Crystal record: TiTaAu (P4/nmm)

This crystal was modelled from TiNbAu (P4/nmm; itself a constructed crystal) by replacing Nb by Ta.

Method
We optimised the atoms and lattice with plane-wave r2SCAN in our DFT code, keeping the symmetry. For comparison we relaxed it with the hybrid HSE06 (our DFT code).

Computing times, on virtual CPUs of a shared AMD EPYC server
Method | k-points | One run
r2SCAN (our DFT code) | 12×12×5 | 59 s on 1 CPU
TM (VASP) | 12×12×5 | not given
SCAN (VASP) | 12×12×5 | not given
HSE06 (our DFT code) | 10×10×4 | 38 s on 6 CPUs
HISS+SOC (our DFT code) | 10×10×4 | 2.2 min on 16 CPUs
PBEsol+DMFT (w2dynamics) | 12×12×4 | not given
One run is the wall time to compute the 6-atom cell from scratch, at fixed geometry with those k-points, plus any analysis of its bands, orbitals and charges, which differs between methods. DMFT's k-points and times are for primitive cells, which can have fewer atoms, and one run covers its bands and all the iterations of its loop.

The plasma energy is the unscreened one, from the bands' slopes on the Fermi surface, which was sampled on a fine grid of its own, and not on the k-mesh. It is not the plasmon's energy, which is shifted by transitions between bands. Among metals that have been measured, Drude fits to optical data mostly come within 10% of such values for simple and noble metals. They are up to about 40% lower for transition metals and their compounds, and lower still for strongly correlated ones. The mean over directions is a root mean square. Spin-orbit coupling can matter with Au and Ta: in tests on metals with 5d elements, it lowered the plasma energy by 5% typically and 17% at most. The resistivity is only the part that phonons cause in a perfect, ordered crystal, by the Boltzmann equation with harmonic phonons and no thermal expansion. In tests, half of 74 compounds measured 1.1 to 2 times r2SCAN's value, or 1.2 to 2.1 times PBEsol's, in part from their defects. A quarter measured more, carbides often several times as much, and a few about a third less than was computed. Spin-orbit coupling is left out, and can matter with Au or Ta: in tests with Ta, W, Re, Ir and Pt, leaving it out put the resistivity 4 to 36% low. The mean over directions is the inverse of the mean conductivity, and is near a polycrystal's value. HSE06 tends to make a metal's bands too wide and its moments too large, so a GGA is often nearer to measurement.

Properties
Method | Formation energy (eV/atom) | Volume per atom (Å³) | Resistivity from phonons at 300 K (mean over directions), in μΩ cm | Drude plasma energy (mean over directions), in eV
r2SCAN | −0.309 | 17.22 | 30.3 | 4.44
HSE06 | −0.284 | 17.21 | n/a | n/a

It has no band gap in r2SCAN, and the states at the Fermi level are mainly Ti d and Ta d. It has none in HSE06 or HISS+SOC either. Dynamical mean-field theory (PBEsol+DMFT in w2dynamics; U = 3.7 eV and J = 0.57 eV on Ti d) describes the paramagnet at 600 K. Such results depend on U and J. The paramagnet is a Fermi liquid. It has a mass enhancement of 1.1 and no large unscreened d moment.

Stability
At 0 K, r2SCAN finds no imaginary vibration in a supercell of 192 atoms.

Structure
The crystal is tetragonal, P4/nmm (No. 129, origin choice 1), with a = 3.344 Å, c = 9.241 Å. Its sites are Ti 2c (1/2, 0, 0.241); Ta 2c (0, 1/2, 0.419); Au 2c (0, 1/2, 0.091).